Relaxed surfaces of Bi2O3 (P21/c)

Miller indices refer to the conventional cell with roughly a = 5.9 Å, b = 8.2 Å, c = 7.5 Å, beta = 112.8°. A slab's termination, or an adsorbate's site, needn't be the most stable one. Unless it was free, the lattice is the bulk crystal's, which may come from another functional.

A (010) slab (8 Bi and 12 O atoms), relaxed in r2SCAN:
20
Lattice="5.8685 0 0 -2.9272 6.9208 0 0 0 21.8018" pbc="T T F"
Bi 0.951 4.479 7.337
O -0.884 5.508 7.309
O 1.969 6.037 8.327
Bi 4.878 1.521 8.438
O 2.882 3.43 8.58
O 0.125 3.481 9.031
Bi -1.951 5.425 9.1
O 0.901 0.873 9.198
O 3.877 1.351 10.249
Bi 1.957 2.498 10.232
O 2.413 4.811 11.553
Bi 0.494 5.958 11.57
O -0.563 4.334 12.603
Bi -0.487 1.965 12.702
O 1.588 0.02 12.771
O 1.419 6.891 13.221
Bi 3.414 4.982 13.364
O 3.433 2.577 13.474
Bi 2.415 1.018 14.465
O 0.58 2.048 14.493

A (010) slab with OH added as an adsorbate (8 Bi, 1 H and 13 O atoms, net moment 1 μB), relaxed in r2SCAN with the first 10 atoms held:
22
Lattice="5.8685 0 0 -2.9272 6.9208 0 0 0 21.8018" pbc="T T F"
Bi 0.951 4.479 6.087
O -0.884 5.508 6.059
O 1.969 6.037 7.077
Bi 4.878 1.521 7.188
O 2.882 3.43 7.33
O 0.125 3.481 7.781
Bi -1.951 5.425 7.85
O 0.901 0.873 7.948
O 3.877 1.351 8.999
Bi 1.957 2.498 8.982
O 2.389 4.829 10.205
Bi 0.514 5.994 10.335
O -0.513 4.336 11.339
Bi -0.479 1.952 11.538
O 1.597 0.026 11.575
O 1.485 6.833 12.009
Bi 3.476 4.978 12.086
O 3.472 2.608 12.315
O 0.568 2.031 13.33
Bi 2.374 0.966 13.352
O -1.613 5.596 14.094
H -1.048 4.88 14.418

A (010) slab (8 Bi and 12 O atoms), relaxed in HSE06+D4 with the first 10 atoms held:
20
Lattice="5.8685 0 0 -2.9272 6.9208 0 0 0 21.8018" pbc="T T F"
Bi 0.951 4.479 6.087
O -0.884 5.508 6.059
O 1.969 6.037 7.077
Bi 4.878 1.521 7.188
O 2.882 3.43 7.33
O 0.125 3.481 7.781
Bi -1.951 5.425 7.85
O 0.901 0.873 7.948
O 3.877 1.351 8.999
Bi 1.957 2.498 8.982
O 2.415 4.808 10.215
Bi 0.51 5.954 10.221
O -0.565 4.33 11.227
Bi -0.509 1.959 11.337
O 1.604 0.009 11.403
O 1.428 6.892 11.85
Bi 3.442 4.983 11.993
O 3.432 2.574 12.104
Bi 2.402 1.027 13.079
O 0.581 2.04 13.106

A (010) slab with OH added as an adsorbate (8 Bi, 1 H and 13 O atoms, net moment 1 μB), relaxed in HSE06+D4 with the first 10 atoms held:
22
Lattice="5.8685 0 0 -2.9272 6.9208 0 0 0 21.8018" pbc="T T F"
Bi 0.951 4.479 6.087
O -0.884 5.508 6.059
O 1.969 6.037 7.077
Bi 4.878 1.521 7.188
O 2.882 3.43 7.33
O 0.125 3.481 7.781
Bi -1.951 5.425 7.85
O 0.901 0.873 7.948
O 3.877 1.351 8.999
Bi 1.957 2.498 8.982
O 2.394 4.827 10.134
Bi 0.526 5.999 10.232
O -0.516 4.344 11.213
O 1.611 0.023 11.444
Bi -0.505 1.953 11.407
O 1.485 6.854 11.876
Bi 3.507 4.991 11.961
O 3.464 2.623 12.178
Bi 2.367 1.001 13.193
O 0.568 2.037 13.177
O -1.625 5.572 13.961
H -1.069 4.851 14.283
